Relaxed point defects in Zr2TaC2 (C2/c)

Each is one defect in a periodic cell, named by the atoms that it adds and removes. Nearby atoms may have rearranged, and its site needn't be the most stable one. Unless it was free, the lattice is the bulk crystal's, which may come from another functional.

V in place of one Ta atom (C24Ta11VZr24), relaxed in r2SCAN:
60
Lattice="-6.6764 -4.9757 -5.3194 -13.3529 0 -10.6388 3.4137 0 -10.6266" pbc="T T T"
C -13.343 -4.169 -23.924
Ta -15.101 -4.38 -22.604
Zr -12.307 -2.53 -22.59
C -16.855 -4.168 -21.276
C -11.254 -4.181 -21.248
Zr -13.142 -4.224 -19.94
Zr -10.366 -2.447 -19.937
C -15.047 -4.171 -18.614
C -9.478 -4.181 -18.626
C -9.325 -0.81 -18.612
Ta -16.803 -4.383 -17.286
Ta -11.211 -4.389 -17.302
Ta -5.63 -4.38 -17.27
Zr -14.011 -2.532 -17.285
Zr -8.425 -2.53 -17.284
Zr -11.221 -0.76 -17.282
Zr -5.628 -0.759 -17.27
C -18.562 -4.162 -15.959
C -12.968 -4.172 -15.961
C -7.389 -4.169 -15.951
C -7.517 -0.811 -15.943
Zr -14.864 -4.218 -14.627
Zr -9.281 -4.218 -14.62
Zr -3.689 -4.223 -14.618
Zr -12.073 -2.449 -14.624
Zr -6.466 -2.448 -14.631
Ta -9.274 -0.595 -14.625
V -3.689 -0.475 -14.618
C -11.177 -4.172 -13.286
C -5.583 -4.162 -13.288
C -11.032 -0.808 -13.297
C -5.391 -0.809 -13.334
Ta -7.343 -4.383 -11.962
Zr -10.135 -2.532 -11.963
Zr -4.529 -2.529 -11.974
Zr -12.924 -0.76 -11.965
Zr -7.323 -0.766 -11.975
Zr -1.751 -0.759 -11.965
Ta -12.934 -4.389 -11.945
C -9.098 -4.171 -10.633
C -9.222 -0.807 -10.638
C -3.643 -0.809 -10.637
C 1.946 -0.81 -10.623
Zr -11.003 -4.224 -9.308
Zr -5.396 -4.217 -9.304
Zr -8.195 -2.448 -9.304
Zr -2.598 -2.448 -9.305
Ta -10.98 -0.596 -9.309
Ta -5.396 -0.593 -9.304
Ta 0.188 -0.596 -9.299
C -7.291 -4.168 -7.972
C -7.149 -0.809 -7.972
C -1.571 -0.807 -7.971
Zr -6.264 -2.529 -6.634
Zr -3.47 -0.766 -6.634
C -5.402 -0.809 -5.274
C 0.239 -0.808 -5.312
Zr -4.327 -2.448 -3.977
Ta -1.518 -0.595 -3.983
C -3.276 -0.811 -2.666

V in place of one C atom (C23Ta12VZr24), relaxed in r2SCAN:
60
Lattice="-6.6764 -4.9757 -5.3194 -13.3529 0 -10.6388 3.4137 0 -10.6266" pbc="T T T"
C -13.275 -4.229 -23.84
Ta -15.083 -4.373 -22.576
Zr -12.248 -2.516 -22.538
C -16.851 -4.161 -21.277
C -11.268 -4.152 -21.24
Zr -13.173 -4.191 -19.932
Zr -10.344 -2.405 -19.932
C -15.064 -4.141 -18.605
C -9.474 -4.136 -18.573
C -9.313 -0.775 -18.607
Ta -5.618 -4.363 -17.27
Ta -16.822 -4.312 -17.277
Ta -11.22 -4.35 -17.256
Zr -13.975 -2.517 -17.303
Zr -8.407 -2.512 -17.285
Zr -11.211 -0.735 -17.297
Zr -5.603 -0.785 -17.244
C -7.374 -4.145 -15.953
C -12.983 -4.15 -15.949
C -7.522 -0.807 -15.935
Zr -14.852 -4.22 -14.618
Zr -9.278 -4.193 -14.634
Zr -3.661 -4.101 -14.631
Zr -12.074 -2.437 -14.617
Zr -6.538 -2.427 -14.577
Ta -9.28 -0.576 -14.611
Ta -3.766 -0.572 -14.549
C -11.174 -4.155 -13.305
C -5.565 -4.137 -13.293
C -11.033 -0.789 -13.303
C -5.472 -0.78 -13.258
Ta -12.932 -4.4 -11.977
Ta -7.328 -4.365 -11.969
Zr -10.153 -2.51 -11.968
Zr -7.359 -0.733 -11.961
Zr -4.579 -2.507 -11.928
Zr -12.901 -0.736 -11.946
Zr -1.742 -0.744 -11.948
C -9.09 -4.172 -10.662
C -9.245 -0.778 -10.646
C -3.635 -0.79 -10.629
C 1.974 -0.763 -10.608
Zr -8.252 -2.439 -9.358
Zr -10.989 -4.25 -9.303
Zr -5.398 -4.236 -9.345
Zr -2.579 -2.434 -9.33
Ta -11.004 -0.575 -9.321
Ta -5.396 -0.582 -9.313
Ta 0.216 -0.564 -9.299
C -7.327 -4.21 -8.059
C -7.185 -0.799 -8.046
C -1.548 -0.786 -7.991
Zr -6.358 -2.629 -6.943
Zr -3.395 -0.768 -6.712
C -5.196 -3.989 -5.318
V -5.356 -1.449 -5.272
C 0.24 -0.814 -5.326
Ta -1.521 -0.622 -4.009
Zr -4.086 -2.557 -3.742
C -3.221 -0.794 -2.598
